Computed properties of Fr2TlScCl6 (Fm-3m)

This crystal was modelled from Fr2TlInBr6 (Fm-3m; itself a constructed crystal) by replacing Br by Cl, then replacing In by Sc.

Our DFT code relaxed the cell in r2SCAN, with our DFT code's soft PAW datasets, plane waves to 500 eV, Gaussian smearing of 0.02 eV. A copy was also relaxed with the hybrid HSE06 (our DFT code), PBEsol (VASP) and r2SCAN+SOC (our DFT code).

Computing times, on virtual CPUs of a shared AMD EPYC server
Method | k-points | One run
r2SCAN (our DFT code) | 4×4×4 | 34 s on 1 CPU
PBEsol (VASP) | 4×4×4 | not given
r2SCAN+SOC (our DFT code) | 4×4×4 | 35 s on 2 CPUs
HSE06 (our DFT code) | 2×2×2 | 31 s on 1 CPU
PBE0-1/3 (VASP) | 2×2×2 | not given
One run is the wall time to compute the 10-atom cell from scratch, at fixed geometry with those k-points, plus any analysis of its bands, orbitals and charges, which differs between methods. Semilocal runs correct the energies, forces and stresses of HSE06 (our DFT code) and PBE0-1/3 (VASP) for a coarse k-mesh, and a single run's time leaves them out.

The HSE06 k-mesh is coarse, which can put its gap about 0.05 eV off.

data_Fr2TlScCl6
_symmetry_space_group_name_H-M 'Fm-3m'
_symmetry_Int_Tables_number 225
_cell_length_a 11.104
_cell_length_b 11.104
_cell_length_c 11.104
_cell_angle_alpha 90
_cell_angle_beta 90
_cell_angle_gamma 90
loop_
_atom_site_label
_atom_site_fract_x
_atom_site_fract_y
_atom_site_fract_z
Cl1 0 0 0.2757
Sc1 0 0 0.5
Tl1 0 0 0
Fr1 0.25 0.25 0.25

Sc has 6 Cl at 2.49 Å; Tl has 6 Cl at 3.06 Å.

Property | r2SCAN | HSE06 | PBEsol | r2SCAN+SOC
Band gap (eV) | 3.85 | 4.88 | 3.31 | 3.76
Formation energy (eV/atom) | −2.179 | −2.037 | −1.907 | −2.160
Volume per atom (Å³) | 34.23 | 35.10 | 32.91 | 34.13
Mean static permittivity | 12.0 | n/a | n/a | n/a
Bulk modulus (GPa) | n/a | 18 | 22 | n/a
Harmonic-mean electron mass (m_e) | n/a | 1.223 | 1.575 | 1.408

In r2SCAN the gap is direct; the valence edge is mainly Cl p and Tl s; the conduction edge is mainly Sc d. PBE0-1/3 typically makes a semiconductor's gap 1.1 eV too wide. The hybrid PBE0-1/3 in the program VASP disagrees on the band gap, giving 6.23 eV.

At 0 K, r2SCAN finds a vibration that is very soft or unstable.